Relaxed point defects in Zn2SnGeN4 (Pmn21)

Each is one defect in a periodic cell, named by the atoms that it adds and removes. Nearby atoms may have rearranged, and its site needn't be the most stable one. Unless it was free, the lattice is the bulk crystal's, which may come from another functional.

In in place of one Sn atom (Ge8InN32Sn7Zn16, charge -1), loosely relaxed in r2SCAN:
64
Lattice="6.4874 5.702 -5.3348 6.4874 -5.702 -5.3348 -6.4874 5.702 -5.3348" pbc="T T T"
N 6.49 3.844 -14.122
N 4.717 6.642 -13.992
Zn 4.851 4.769 -13.345
N 3.25 1.861 -11.463
N 9.728 1.862 -11.464
N 3.24 7.561 -11.466
N 6.489 2.052 -11.275
N 1.532 4.731 -11.314
N 4.963 4.728 -11.299
Zn 4.876 0.946 -10.67
Zn 8.103 0.947 -10.67
Zn 1.613 0.956 -10.656
Zn 11.366 0.955 -10.657
Ge 0.002 3.841 -10.655
Sn 3.242 3.761 -10.67
Ge 6.489 3.835 -10.668
Zn 1.622 6.645 -10.672
Zn 4.882 6.66 -10.68
Ge 0.002 9.537 -10.659
N 6.489 -1.837 -8.783
N 6.49 3.85 -8.796
N 0.002 3.888 -8.813
N 1.774 0.94 -8.656
N 3.251 -2.057 -8.61
N 9.728 -2.057 -8.611
N 4.789 0.983 -8.632
N 8.192 0.983 -8.633
N 3.252 3.648 -8.602
N -1.722 6.676 -8.631
N 1.726 6.675 -8.632
N 4.765 6.67 -8.625
Zn 1.64 -0.933 -8.007
Zn 4.855 -0.939 -8.012
Zn 8.123 -0.939 -8.011
In 0.001 1.924 -7.996
Ge 3.24 1.853 -8.01
Ge 9.74 1.855 -8.01
Sn 6.491 1.95 -7.997
Zn -1.609 4.737 -8.014
Zn 1.613 4.736 -8.014
Zn 4.857 4.755 -8.006
Ge -3.243 7.572 -7.996
Sn 0.003 7.64 -8.009
Ge 3.246 7.572 -7.998
N 3.252 1.859 -6.131
N 1.528 -0.973 -5.963
N 4.959 -0.97 -5.979
N -4.966 4.728 -5.969
N -1.521 4.731 -5.966
N 1.524 4.731 -5.966
N 4.969 4.728 -5.97
N 6.489 -3.644 -5.948
N 0.002 2.043 -5.86
N 6.49 2.051 -5.927
Sn 3.249 -1.941 -5.335
Zn 4.871 0.943 -5.336
Zn 1.609 0.959 -5.345
Sn -3.242 3.761 -5.344
Ge 0.002 3.816 -5.325
Sn 3.245 3.761 -5.345
N 3.24 -2.052 -3.267
N 1.726 0.968 -3.291
Zn 1.635 -0.947 -2.67
Sn 0.002 1.951 -2.687

In in place of one Sn atom (Ge8InN32Sn7Zn16, charge +1), loosely relaxed in r2SCAN:
64
Lattice="6.4874 5.702 -5.3348 6.4874 -5.702 -5.3348 -6.4874 5.702 -5.3348" pbc="T T T"
N 6.472 3.826 -14.113
N 4.587 6.589 -14.026
Zn 4.811 4.719 -13.352
N 3.256 1.874 -11.472
N 3.217 7.55 -11.454
N 9.699 1.85 -11.441
N 6.47 2.051 -11.252
N 1.574 4.713 -11.323
N 5.011 4.745 -11.327
Zn 8.08 0.938 -10.657
Zn 1.567 0.982 -10.747
Zn 11.366 0.953 -10.683
Ge 0.132 3.679 -10.718
Sn 3.298 3.78 -10.668
Ge 6.508 3.84 -10.657
Zn 1.58 6.622 -10.675
Ge 0.006 9.529 -10.654
Zn 4.845 0.951 -10.647
Zn 4.796 6.612 -10.61
N 1.483 1.855 -8.898
N 0.676 3.219 -8.919
N 6.472 -1.779 -8.777
N 6.547 3.848 -8.792
N -1.733 6.657 -8.651
N 3.259 -2.057 -8.565
N 9.712 -2.07 -8.628
N 4.632 0.979 -8.62
N 8.106 0.984 -8.627
N 3.438 3.812 -8.602
N 1.686 6.653 -8.628
N 4.735 6.69 -8.621
Zn 8.124 -0.933 -8.007
Ge 9.642 1.832 -7.994
Sn 6.4 1.949 -8.006
Ge 3.203 2.07 -8.032
Zn 1.711 4.727 -8.019
Zn 4.984 4.83 -7.958
Ge 3.224 7.536 -7.966
Sn -0.03 7.605 -7.98
Zn 1.601 -1.23 -7.908
Zn 4.864 -0.922 -7.929
Zn -1.86 4.85 -7.891
In -0.291 1.729 -7.726
N 3.233 1.875 -6.173
N 6.45 -3.717 -6.096
N 1.57 -0.973 -5.967
N -1.523 4.725 -5.956
N 1.525 4.73 -5.989
N 6.475 2.052 -5.936
N -4.94 4.74 -5.902
N 4.988 4.729 -5.942
N 5.065 -1.024 -5.834
N -0.019 2.026 -5.698
Zn 4.867 0.94 -5.364
Sn 3.295 -1.965 -5.312
Zn 1.655 0.95 -5.337
Sn -3.235 3.733 -5.302
Sn 3.252 3.776 -5.349
Ge 0.015 3.852 -5.309
N 1.736 0.948 -3.302
N 3.266 -2.071 -3.249
Sn -0.007 1.965 -2.809
Ge 3.223 1.878 -2.664
Zn 1.632 -0.94 -2.632

In in place of one Sn atom (Ge8InN32Sn7Zn16, atomic moments summing to 0.8 μB), relaxed in r2SCAN:
64
Lattice="6.4874 5.702 -5.3348 6.4874 -5.702 -5.3348 -6.4874 5.702 -5.3348" pbc="T T T"
N 6.482 3.845 -14.117
N 4.705 6.636 -13.988
Zn 4.841 4.767 -13.34
N 3.247 1.853 -11.457
N 9.722 1.855 -11.457
N 3.238 7.556 -11.457
N 6.484 2.049 -11.265
N 1.53 4.731 -11.304
N 4.956 4.725 -11.293
Zn 1.608 0.947 -10.654
Zn 4.873 0.941 -10.664
Zn 8.099 0.942 -10.662
Zn 11.357 0.948 -10.652
Ge 0.001 3.835 -10.654
Sn 3.237 3.754 -10.667
Ge 6.484 3.834 -10.664
Zn 1.615 6.641 -10.662
Zn 4.872 6.649 -10.67
Ge -0.002 9.536 -10.656
N 6.484 -1.836 -8.771
N 6.485 3.849 -8.787
N -0.002 3.892 -8.808
N 1.771 0.93 -8.654
N 3.247 -2.06 -8.6
N 9.72 -2.061 -8.601
N 4.785 0.979 -8.626
N 8.187 0.978 -8.627
N 3.243 3.648 -8.593
N -1.722 6.673 -8.624
N 1.719 6.674 -8.625
N 4.764 6.666 -8.622
Zn 1.629 -0.939 -8.004
Zn 4.85 -0.939 -8
Zn 8.117 -0.938 -7.999
Ge 3.237 1.848 -8.002
In -0.006 1.918 -7.993
Sn 6.486 1.947 -7.991
Ge 9.732 1.853 -8.002
Zn -1.609 4.749 -7.995
Zn 1.612 4.743 -8.003
Zn 4.853 4.757 -7.997
Ge -3.248 7.566 -7.992
Sn -0.002 7.64 -8
Ge 3.244 7.566 -7.992
N 3.244 1.853 -6.122
N 1.523 -0.976 -5.959
N 4.957 -0.975 -5.968
N -4.968 4.724 -5.966
N -1.525 4.726 -5.956
N 1.521 4.727 -5.961
N 4.961 4.722 -5.964
N 6.481 -3.651 -5.943
N -0.004 2.041 -5.852
N 6.483 2.046 -5.92
Sn 3.243 -1.945 -5.333
Zn 1.604 0.947 -5.337
Zn 4.865 0.935 -5.325
Sn -3.247 3.758 -5.335
Ge -0.001 3.816 -5.315
Sn 3.239 3.757 -5.336
N 3.243 -2.05 -3.26
N 1.719 0.964 -3.288
Zn 1.633 -0.946 -2.666
Sn -0.003 1.947 -2.68

C in place of one N atom (CGe8N31Sn8Zn16, charge +1), loosely relaxed in r2SCAN:
64
Lattice="6.4874 5.702 -5.3348 6.4874 -5.702 -5.3348 -6.4874 5.702 -5.3348" pbc="T T T"
N 6.497 3.824 -14.106
N 4.809 6.615 -14.11
Zn 4.858 4.749 -13.358
Ge 3.423 7.601 -13.384
N 9.716 1.843 -11.466
N 3.197 1.857 -11.464
N 4.95 4.603 -11.317
N 1.519 4.728 -11.315
N 6.529 2.011 -11.226
Zn 11.368 0.904 -10.768
Zn 1.595 0.922 -10.69
Sn 3.204 3.728 -10.655
Ge 6.501 3.781 -10.655
Zn 8.135 0.915 -10.622
Zn 4.844 1.067 -10.613
Ge 0.001 9.508 -10.633
Zn 1.38 6.509 -10.541
Zn 5.004 6.336 -10.445
N 6.479 -1.811 -8.804
N 6.501 3.839 -8.787
N -0.003 3.852 -8.831
N 3.253 -2.059 -8.605
N 9.717 -2.049 -8.59
N 1.729 0.958 -8.646
N 4.782 1.008 -8.58
N 3.224 3.649 -8.587
N -1.726 6.704 -8.644
N 1.709 6.666 -8.612
N 8.309 1.013 -8.52
N 4.762 6.627 -8.523
Sn -0.01 1.921 -8.067
Zn 1.632 -0.959 -8.015
Zn 4.853 -0.922 -7.996
Zn 8.125 -0.933 -8.012
Ge 3.228 1.87 -7.987
Sn 6.534 1.945 -7.99
Zn 1.606 4.731 -7.982
Zn 4.858 4.689 -7.966
Zn -1.608 4.792 -8
Ge -3.254 7.579 -7.993
Sn -0.014 7.64 -7.955
Ge 3.235 7.566 -7.997
N -2.368 2.115 -6.23
N 3.142 1.847 -6.109
C -0.766 2.198 -6.101
N 6.49 -3.654 -5.966
N 1.515 -1.009 -5.98
N 4.95 -0.965 -5.974
N -4.96 4.676 -5.969
N 1.474 4.698 -5.953
N 4.954 4.653 -5.956
N -1.57 4.952 -5.951
N 6.512 2.027 -5.921
Ge -0.137 3.916 -5.351
Sn 3.252 -1.963 -5.348
Ge 6.466 -1.883 -5.35
Zn 1.653 0.822 -5.28
Zn 4.826 0.947 -5.339
Sn -3.182 3.847 -5.327
Sn 3.203 3.752 -5.312
N 3.276 -2.021 -3.284
N 1.701 0.975 -3.295
Zn 1.639 -0.957 -2.67
Sn -0.01 1.982 -2.695

C in place of one N atom (CGe8N31Sn8Zn16, charge +3), loosely relaxed in r2SCAN:
64
Lattice="6.4874 5.702 -5.3348 6.4874 -5.702 -5.3348 -6.4874 5.702 -5.3348" pbc="T T T"
N 6.487 3.802 -14.102
N 4.824 6.638 -13.875
Zn 4.84 4.674 -13.336
Ge 3.28 7.533 -13.303
N 3.205 1.797 -11.422
N 9.769 1.796 -11.422
N 3.276 7.545 -11.428
N 4.959 4.655 -11.285
N 1.575 4.752 -11.345
N 6.487 1.995 -11.244
Sn 3.227 3.695 -10.655
Zn 1.552 0.935 -10.57
Zn 11.422 0.935 -10.57
Zn 4.854 0.973 -10.627
Zn 8.12 0.973 -10.627
Ge 6.487 3.774 -10.629
Zn 4.681 6.477 -10.566
Zn 1.612 6.649 -10.648
Ge 0 9.506 -10.636
N -0.003 4.202 -9.074
N 6.487 3.806 -8.767
N 6.487 -1.883 -8.75
N 3.255 -2.087 -8.576
N 9.72 -2.087 -8.575
N 4.749 0.972 -8.615
N 8.226 0.973 -8.615
N 3.233 3.614 -8.586
N 4.764 6.623 -8.61
N -1.741 6.673 -8.61
N 1.742 6.672 -8.61
N 1.665 0.935 -8.54
C 0.006 3.431 -8.19
Zn 1.647 -1.029 -8.001
Zn 4.794 -0.931 -8.041
Zn 8.18 -0.93 -8.041
Ge 3.208 1.83 -7.967
Sn 6.487 1.911 -7.973
Zn 4.888 4.697 -7.96
Ge -3.265 7.557 -7.954
Sn 0.001 7.614 -7.976
Ge 3.265 7.558 -7.955
Zn -1.915 4.875 -7.877
Zn 1.916 4.875 -7.876
Sn 0.001 1.409 -7.328
N 3.21 1.843 -6.093
N 6.487 -3.638 -5.964
N 1.528 -1.046 -5.951
N 4.911 -0.949 -6.011
N 6.487 2.019 -5.906
N -4.972 4.722 -5.928
N -1.546 4.707 -5.928
N 1.546 4.708 -5.927
N 4.971 4.721 -5.928
Ge 6.487 -1.822 -5.697
Sn 3.259 -2.008 -5.321
Zn 4.875 0.947 -5.313
Sn -3.285 3.727 -5.288
Sn 3.284 3.727 -5.287
Zn 1.806 0.775 -5.231
Ge 0 3.996 -5.237
N 3.255 -2.087 -3.251
N 1.723 0.922 -3.275
Sn -0.001 1.866 -2.693
Zn 1.599 -1.005 -2.625

C in place of one N atom (CGe8N31Sn8Zn16, atomic moments summing to 0.7 μB), loosely relaxed in r2SCAN:
64
Lattice="6.4874 5.702 -5.3348 6.4874 -5.702 -5.3348 -6.4874 5.702 -5.3348" pbc="T T T"
N 6.487 3.844 -14.127
N 4.762 6.668 -14.001
Zn 4.854 4.759 -13.348
Ge 3.26 7.571 -13.342
N 3.24 1.861 -11.465
N 9.734 1.861 -11.465
N 3.286 7.557 -11.458
N 6.487 2.043 -11.268
N 1.531 4.741 -11.3
N 4.956 4.702 -11.307
Zn 1.609 0.945 -10.697
Zn 11.365 0.945 -10.697
Zn 4.864 0.962 -10.665
Zn 8.109 0.962 -10.665
Sn 3.234 3.755 -10.667
Ge 6.487 3.821 -10.668
Zn 4.895 6.599 -10.655
Zn 1.63 6.653 -10.671
Ge 0 9.531 -10.661
N 6.487 -1.813 -8.769
N 0 3.85 -8.819
N 6.487 3.845 -8.797
N 1.724 0.966 -8.666
N 3.248 -2.049 -8.605
N 9.726 -2.049 -8.606
N 4.762 0.986 -8.623
N 8.212 0.987 -8.624
N 3.235 3.655 -8.596
N -1.721 6.681 -8.636
N 1.72 6.681 -8.636
N 4.766 6.67 -8.62
Zn 1.633 -0.943 -8.013
Zn 4.849 -0.933 -7.997
Zn 8.125 -0.933 -7.997
Sn -0.001 1.941 -8.032
Ge 3.227 1.869 -8.008
Sn 6.487 1.946 -8.003
Zn 4.857 4.75 -8.004
Zn -1.615 4.759 -8.006
Zn 1.614 4.759 -8.006
Ge -3.244 7.575 -7.999
Sn 0 7.645 -8.003
Ge 3.244 7.575 -7.999
N 3.201 1.855 -6.124
N 6.487 -3.643 -5.955
N 1.53 -1 -5.971
N 4.956 -0.961 -5.965
N -4.964 4.716 -5.968
N 4.964 4.716 -5.969
N -1.533 4.762 -5.963
N 1.533 4.762 -5.963
C 0 2.043 -5.918
N 6.487 2.041 -5.93
Sn 3.253 -1.948 -5.332
Ge 6.487 -1.861 -5.346
Zn 1.592 0.897 -5.32
Zn 4.856 0.95 -5.336
Sn -3.235 3.771 -5.336
Sn 3.234 3.771 -5.336
Ge 0 3.874 -5.316
N 3.251 -2.047 -3.262
N 1.722 0.967 -3.285
Zn 1.63 -0.952 -2.669
Sn 0 1.965 -2.692

C in place of one N atom (CGe8N31Sn8Zn16, charge +2, atomic moments summing to 0.6 μB), loosely relaxed in r2SCAN:
64
Lattice="6.4874 5.702 -5.3348 6.4874 -5.702 -5.3348 -6.4874 5.702 -5.3348" pbc="T T T"
N 6.497 3.825 -14.11
N 4.793 6.598 -14.12
Zn 4.855 4.735 -13.367
Ge 3.393 7.584 -13.442
N 9.708 1.825 -11.475
N 3.201 1.86 -11.463
N 4.95 4.628 -11.325
N 1.508 4.723 -11.304
N 6.528 2.027 -11.234
Zn 11.361 0.89 -10.78
Zn 1.594 0.929 -10.692
Sn 3.198 3.727 -10.654
Ge 6.501 3.792 -10.653
Zn 8.115 0.903 -10.639
Zn 4.852 1.084 -10.616
Ge -0.011 9.512 -10.635
Zn 1.349 6.502 -10.537
Zn 4.916 6.325 -10.441
N 6.472 -1.819 -8.785
N -0.019 3.827 -8.81
N 6.493 3.846 -8.79
N 3.253 -2.056 -8.594
N 9.712 -2.049 -8.587
N 1.736 0.948 -8.644
N 4.782 1.002 -8.588
N 3.221 3.652 -8.589
N -1.726 6.703 -8.648
N 1.709 6.655 -8.615
N 8.287 0.997 -8.536
N 4.77 6.642 -8.548
Sn -0.012 1.882 -8.097
Zn 1.625 -0.963 -8.009
Zn 4.853 -0.918 -7.978
Zn 8.123 -0.94 -7.999
Ge 3.236 1.873 -7.995
Sn 6.524 1.949 -7.996
Zn 1.594 4.719 -7.985
Zn 4.853 4.689 -7.966
Zn -1.621 4.795 -8.008
Ge -3.246 7.582 -7.989
Sn -0.014 7.641 -7.961
Ge 3.227 7.566 -8.003
N -2.345 2.201 -6.282
C -0.919 2.28 -6.171
N 3.18 1.861 -6.12
N 6.483 -3.663 -5.956
N 1.518 -1.001 -5.978
N 4.949 -0.968 -5.961
N -4.979 4.689 -5.976
N 1.454 4.673 -5.958
N 4.944 4.653 -5.963
N -1.577 4.964 -5.952
N 6.518 2.034 -5.93
Sn 3.255 -1.982 -5.36
Ge 6.459 -1.893 -5.337
Zn 4.85 0.953 -5.342
Sn 3.197 3.756 -5.309
Sn -3.21 3.908 -5.3
Ge -0.152 3.946 -5.311
Zn 1.831 0.77 -5.24
N 3.264 -2.031 -3.289
N 1.706 0.974 -3.292
Zn 1.631 -0.963 -2.671
Sn 0.001 1.977 -2.676

C in place of one N atom (CGe20N79Sn20Zn40, charge -1), relaxed in r2SCAN:
160
Lattice="-12.9748 0 0 -6.4874 -5.702 10.6696 -6.4874 11.404 5.3348" pbc="T T T"
N -12.974 3.84 1.855
N -6.486 3.845 1.88
N -11.248 0.973 2.002
N -8.201 0.976 2.029
N -4.773 0.976 2.03
N -1.725 0.974 2.004
N -9.734 3.654 2.068
N -3.241 3.654 2.069
Zn -14.601 -0.925 2.662
Zn -11.351 -0.924 2.664
Zn -8.118 -0.939 2.659
Zn -4.861 -0.938 2.661
Sn -12.973 1.94 2.716
Ge -9.737 1.862 2.667
Sn -6.487 1.943 2.671
Ge -3.236 1.862 2.668
Zn -14.584 4.747 2.674
Zn -11.364 4.748 2.674
Zn -8.121 4.755 2.665
Zn -4.852 4.754 2.668
N -16.25 1.851 4.537
N -9.7 1.851 4.536
N -16.226 7.574 4.54
N -9.725 7.574 4.541
N -14.513 -0.988 4.701
N -11.44 -0.989 4.701
N -8.011 -0.975 4.699
N -4.968 -0.976 4.7
N -6.489 2.049 4.738
N -8.016 4.728 4.704
N -4.96 4.727 4.706
N -14.506 4.771 4.71
N -11.446 4.771 4.71
N -6.488 7.747 4.729
N -12.976 7.76 4.736
C -12.976 2.013 4.791
Sn -16.223 -1.944 5.331
Ge -12.977 -1.862 5.332
Sn -9.729 -1.945 5.331
Ge -6.49 -1.874 5.331
Zn -8.099 0.946 5.334
Zn -4.877 0.945 5.333
Zn -14.574 0.958 5.331
Zn -11.375 0.958 5.328
Sn -16.199 3.754 5.322
Ge -12.976 3.822 5.335
Sn -9.752 3.754 5.32
Ge -6.488 3.834 5.336
Zn -17.846 6.645 5.329
Zn -8.106 6.644 5.329
Zn -14.598 6.662 5.335
Zn -11.355 6.662 5.335
Sn -16.222 9.473 5.331
Ge -12.974 9.541 5.337
Sn -9.726 9.473 5.331
Ge -6.487 9.533 5.333
N -12.975 -1.858 7.208
N -6.488 -1.861 7.202
N -6.489 3.844 7.21
N -12.976 3.883 7.232
N -19.462 9.548 7.205
N -12.976 9.548 7.209
N -9.73 -2.05 7.399
N -16.22 -2.05 7.399
N -17.749 0.97 7.373
N -14.715 0.958 7.395
N -11.235 0.959 7.393
N -8.2 0.97 7.373
N -16.222 3.651 7.398
N -9.732 3.65 7.397
N -17.744 6.679 7.369
N -14.699 6.683 7.374
N -11.253 6.685 7.373
N -8.208 6.678 7.37
N -16.223 9.363 7.399
N -9.729 9.364 7.4
Sn -12.975 1.949 7.943
Ge -16.218 -3.831 8.002
Sn -12.974 -3.759 7.996
Ge -9.73 -3.832 8.002
Sn -6.487 -3.761 7.989
Zn -17.835 -0.95 7.995
Zn -14.603 -0.948 8.004
Zn -11.347 -0.949 8.001
Zn -8.114 -0.95 7.997
Ge -16.223 1.867 8.009
Ge -9.727 1.867 8.008
Sn -6.487 1.943 8
Zn -17.834 4.755 7.99
Zn -14.607 4.758 7.999
Zn -11.345 4.76 7.997
Zn -8.119 4.753 7.991
Sn -19.463 7.648 7.997
Ge -16.221 7.579 8.004
Sn -12.976 7.645 7.997
Ge -9.73 7.58 8.004
N -16.216 -3.843 9.871
N -9.73 -3.843 9.871
N -16.227 1.861 9.884
N -9.723 1.861 9.883
N -16.217 7.556 9.876
N -9.737 7.557 9.875
N -17.935 -0.974 10.029
N -14.499 -0.979 10.043
N -11.45 -0.979 10.041
N -8.014 -0.975 10.03
N -12.975 2.045 10.036
N -20.985 4.731 10.034
N -17.941 4.731 10.034
N -14.503 4.727 10.04
N -11.448 4.727 10.04
N -19.461 -3.653 10.05
N -12.973 -3.654 10.064
N -19.463 2.047 10.071
N -19.465 7.75 10.067
N -12.978 7.744 10.067
Zn -14.585 0.949 10.648
Zn -11.364 0.949 10.647
Zn -17.849 -4.753 10.658
Zn -8.097 -4.752 10.66
Zn -14.589 -4.749 10.667
Zn -11.355 -4.749 10.668
Ge -19.461 -1.872 10.669
Sn -16.221 -1.944 10.672
Ge -12.974 -1.872 10.678
Sn -9.728 -1.944 10.672
Zn -17.847 0.942 10.669
Zn -8.102 0.941 10.668
Ge -19.462 3.831 10.671
Sn -16.223 3.761 10.666
Ge -12.975 3.819 10.655
Sn -9.728 3.761 10.666
Zn -14.595 6.643 10.662
Zn -11.361 6.644 10.662
Zn -21.081 6.652 10.661
Zn -17.849 6.652 10.661
N -19.46 3.843 12.544
N -12.972 3.835 12.532
N -21.18 0.973 12.706
N -17.743 0.974 12.706
N -14.696 0.973 12.697
N -11.252 0.973 12.696
N -22.701 3.656 12.734
N -16.219 3.657 12.734
N -21.181 6.675 12.701
N -17.742 6.675 12.701
N -14.695 6.671 12.7
N -11.253 6.672 12.7
Ge -22.704 1.871 13.338
Sn -19.462 1.94 13.337
Ge -16.218 1.872 13.338
Sn -12.974 1.937 13.328
Zn -14.595 4.75 13.324
Zn -21.086 4.757 13.333
Zn -17.832 4.756 13.332
Zn -11.346 4.75 13.324
N -24.43 4.729 15.36
N -20.986 4.736 15.371
N -17.936 4.736 15.37
N -14.493 4.73 15.36
